Relaxed structures: La(001) on Ti-ended Ti2AlC(0001) (211 MAX structure)

The metal film is strained to fit the substrate, and the learned potential PET-MAD placed it. DFT then relaxed the substrate's upper half and the film's two nearest planes, with the rest of the film rigid.

The interface (24 Al, 24 C, 28 La and 48 Ti atoms), relaxed in r2SCAN+rVV10:
124
Lattice="-6.0988 5.2817 0 -6.0988 -10.5635 0 0 0 33.2698" pbc="T T F"
Al -6.099 -8.803 5.5
Al -10.673 -6.162 5.5
Al -7.624 -6.162 5.5
Al -4.574 -6.162 5.5
Al -9.149 -3.521 5.5
Al -6.099 -3.521 5.5
Al -3.05 -3.521 5.5
Al -7.624 -0.88 5.5
Al -4.574 -0.88 5.5
Al -1.525 -0.88 5.5
Al -6.099 1.76 5.5
Al -3.05 1.76 5.5
Ti -9.149 -7.042 7.73
Ti -6.099 -7.042 7.73
Ti -10.674 -4.402 7.73
Ti -7.624 -4.402 7.73
Ti -4.575 -4.402 7.73
Ti -9.149 -1.761 7.73
Ti -6.099 -1.761 7.73
Ti -3.05 -1.761 7.73
Ti -7.624 0.88 7.73
Ti -4.575 0.88 7.73
Ti -1.525 0.88 7.73
Ti -6.099 3.521 7.73
C -7.624 -7.923 8.892
C -4.574 -7.923 8.892
C -9.149 -5.282 8.892
C -6.099 -5.282 8.892
C -3.05 -5.282 8.892
C -7.624 -2.641 8.892
C -4.574 -2.641 8.892
C -1.525 -2.641 8.892
C -6.099 0 8.892
C -3.05 0 8.892
C 0 0 8.892
C -4.574 2.641 8.892
Ti -6.099 -8.803 10.03
Ti -10.673 -6.162 10.03
Ti -7.623 -6.162 10.03
Ti -4.574 -6.162 10.03
Ti -9.148 -3.521 10.03
Ti -6.099 -3.521 10.03
Ti -3.049 -3.521 10.03
Ti -7.623 -0.88 10.03
Ti -4.574 -0.88 10.03
Ti -1.525 -0.88 10.03
Ti -6.099 1.761 10.03
Ti -3.049 1.761 10.03
Al -9.15 -7.041 12.312
Al -6.099 -7.037 12.314
Al -10.686 -4.4 12.312
Al -7.633 -4.406 12.309
Al -4.579 -4.404 12.311
Al -6.114 -1.755 12.311
Al -3.06 -1.769 12.308
Al -9.156 -1.749 12.315
Al -7.626 0.881 12.313
Al -4.575 0.889 12.311
Al -1.534 0.89 12.311
Al -6.101 3.517 12.307
Ti -6.117 -8.786 14.585
Ti -10.677 -6.176 14.581
Ti -7.627 -6.173 14.592
Ti -4.581 -6.156 14.603
Ti -9.159 -3.513 14.574
Ti -6.112 -3.527 14.572
Ti -3.053 -3.541 14.586
Ti -7.642 -0.867 14.593
Ti -4.587 -0.871 14.573
Ti -1.532 -0.885 14.567
Ti -6.098 1.758 14.59
Ti -3.057 1.771 14.594
C -4.588 -7.906 15.75
C -9.15 -5.293 15.723
C -6.109 -5.282 15.745
C -4.59 -2.65 15.715
C -7.643 -2.635 15.732
C -6.104 0.011 15.747
C -3.061 0.004 15.724
C -0.021 -0.01 15.72
C -7.62 2.63 15.724
C -7.629 -7.916 15.769
C -3.054 -5.276 15.779
C -4.575 2.642 15.757
Ti -10.687 -4.409 16.815
Ti -6.105 -1.755 16.84
Ti -3.06 -1.78 16.826
Ti -9.159 -7.033 16.928
Ti -6.102 -7.03 16.936
Ti -7.646 -4.393 16.855
Ti -4.609 -4.385 16.898
Ti -9.156 -1.768 16.901
Ti -7.617 0.889 16.934
Ti -4.561 0.875 16.911
Ti -1.532 0.865 16.865
Ti -6.114 3.522 16.877
La -10.756 -4.349 19.478
La -2.947 -1.765 19.554
La -3.547 -5.483 19.75
La -7.169 -5.146 19.734
La -6.458 -1.578 19.735
La -5.766 2.135 19.726
La -8.188 -8.727 19.756
La -6.096 -7.499 22.32
La -9.453 -6.431 22.323
La -7.755 0.979 22.309
La -4.187 0.307 22.406
La -5.17 -3.657 22.452
La -8.674 -2.786 22.514
La -0.755 -0.559 22.51
La -3.842 -5.829 25.01
La -7.327 -5.074 25.01
La -10.812 -4.319 25.01
La -2.97 -2.056 25.01
La -6.455 -1.301 25.01
La -2.099 1.717 25.01
La -5.584 2.471 25.01
La -6.02 -7.338 27.626
La -9.505 -6.583 27.626
La -5.149 -3.565 27.626
La -8.634 -2.81 27.626
La -0.792 -0.547 27.626
La -4.277 0.208 27.626
La -7.762 0.962 27.626

The strained film alone (28 La atoms), relaxed in r2SCAN+rVV10:
28
Lattice="-6.0988 5.2817 0 -6.0988 -10.5635 0 0 0 33.2698" pbc="T T F"
La -3.86 -5.846 19.942
La -10.835 -4.36 19.883
La -2.962 -2.04 19.931
La -5.564 2.485 19.924
La -7.34 -5.076 19.959
La -6.44 -1.267 19.956
La -2.1 1.698 19.956
La -6.002 -7.34 22.442
La -9.501 -6.593 22.441
La -5.179 -3.573 22.442
La -8.639 -2.814 22.447
La -4.298 0.214 22.437
La -0.751 -0.558 22.452
La -7.77 0.972 22.453
La -3.842 -5.829 25.01
La -7.327 -5.074 25.01
La -10.812 -4.319 25.01
La -2.97 -2.056 25.01
La -6.455 -1.301 25.01
La -2.099 1.717 25.01
La -5.584 2.471 25.01
La -6.02 -7.338 27.626
La -9.505 -6.583 27.626
La -5.149 -3.565 27.626
La -8.634 -2.81 27.626
La -0.792 -0.547 27.626
La -4.277 0.208 27.626
La -7.762 0.962 27.626

The substrate's slab alone (24 Al, 24 C and 48 Ti atoms), relaxed in r2SCAN+rVV10:
96
Lattice="-6.0988 5.2817 0 -6.0988 -10.5635 0 0 0 33.2698" pbc="T T F"
Al -6.099 -8.803 5.5
Al -10.673 -6.162 5.5
Al -7.624 -6.162 5.5
Al -4.574 -6.162 5.5
Al -9.149 -3.521 5.5
Al -6.099 -3.521 5.5
Al -3.05 -3.521 5.5
Al -7.624 -0.88 5.5
Al -4.574 -0.88 5.5
Al -1.525 -0.88 5.5
Al -6.099 1.76 5.5
Al -3.05 1.76 5.5
Ti -9.149 -7.042 7.73
Ti -6.099 -7.042 7.73
Ti -10.674 -4.402 7.73
Ti -7.624 -4.402 7.73
Ti -4.575 -4.402 7.73
Ti -9.149 -1.761 7.73
Ti -6.099 -1.761 7.73
Ti -3.05 -1.761 7.73
Ti -7.624 0.88 7.73
Ti -4.575 0.88 7.73
Ti -1.525 0.88 7.73
Ti -6.099 3.521 7.73
C -7.624 -7.923 8.892
C -4.574 -7.923 8.892
C -9.149 -5.282 8.892
C -6.099 -5.282 8.892
C -3.05 -5.282 8.892
C -7.624 -2.641 8.892
C -4.574 -2.641 8.892
C -1.525 -2.641 8.892
C -6.099 0 8.892
C -3.05 0 8.892
C 0 0 8.892
C -4.574 2.641 8.892
Ti -6.099 -8.803 10.03
Ti -10.673 -6.162 10.03
Ti -7.623 -6.162 10.03
Ti -4.574 -6.162 10.03
Ti -9.148 -3.521 10.03
Ti -6.099 -3.521 10.03
Ti -3.049 -3.521 10.03
Ti -7.623 -0.88 10.03
Ti -4.574 -0.88 10.03
Ti -1.525 -0.88 10.03
Ti -6.099 1.761 10.03
Ti -3.049 1.761 10.03
Al -9.148 -7.042 12.305
Al -6.099 -7.042 12.305
Al -10.673 -4.401 12.305
Al -7.623 -4.401 12.305
Al -4.574 -4.401 12.305
Al -9.148 -1.761 12.305
Al -6.099 -1.761 12.305
Al -3.049 -1.761 12.305
Al -7.623 0.88 12.305
Al -4.574 0.88 12.305
Al -1.525 0.88 12.305
Al -6.099 3.521 12.305
Ti -6.099 -8.802 14.572
Ti -10.674 -6.161 14.572
Ti -7.624 -6.161 14.572
Ti -4.575 -6.161 14.572
Ti -9.149 -3.52 14.572
Ti -6.099 -3.52 14.572
Ti -3.05 -3.52 14.572
Ti -7.624 -0.88 14.572
Ti -4.575 -0.88 14.572
Ti -1.525 -0.88 14.572
Ti -6.099 1.761 14.572
Ti -3.05 1.761 14.572
C -7.624 -7.922 15.747
C -4.575 -7.922 15.747
C -9.149 -5.281 15.747
C -6.099 -5.281 15.747
C -3.05 -5.281 15.747
C -7.624 -2.641 15.747
C -4.575 -2.641 15.747
C -1.525 -2.641 15.747
C -6.099 0 15.747
C -3.05 0 15.747
C -0.001 0 15.747
C -4.575 2.641 15.747
Ti -9.149 -7.042 16.864
Ti -6.099 -7.042 16.864
Ti -10.674 -4.401 16.864
Ti -7.624 -4.401 16.864
Ti -4.575 -4.401 16.864
Ti -9.149 -1.761 16.864
Ti -6.099 -1.761 16.864
Ti -3.05 -1.761 16.864
Ti -7.624 0.88 16.864
Ti -4.575 0.88 16.864
Ti -1.525 0.88 16.864
Ti -6.099 3.521 16.864

The strained film alone (28 La atoms), relaxed in r2SCAN+rVV10:
28
Lattice="-6.0988 5.2817 0 -6.0988 -10.5635 0 0 0 33.2698" pbc="T T F"
La -7.757 -8.258 19.278
La -3.401 -5.24 19.278
La -6.886 -4.485 19.278
La -10.371 -3.731 19.278
La -2.529 -1.467 19.278
La -6.014 -0.713 19.278
La -5.143 3.06 19.278
La -5.577 -6.748 21.776
La -9.062 -5.994 21.777
La -4.706 -2.975 21.776
La -8.191 -2.221 21.777
La -0.349 0.043 21.776
La -3.834 0.797 21.776
La -7.32 1.552 21.776
La -7.756 -8.258 24.316
La -3.4 -5.24 24.316
La -6.885 -4.485 24.316
La -10.37 -3.731 24.316
La -2.529 -1.467 24.316
La -6.014 -0.713 24.316
La -5.143 3.06 24.316
La -5.578 -6.749 26.931
La -9.063 -5.994 26.931
La -4.707 -2.976 26.931
La -8.192 -2.222 26.931
La -0.351 0.042 26.931
La -3.836 0.796 26.931
La -7.321 1.551 26.931
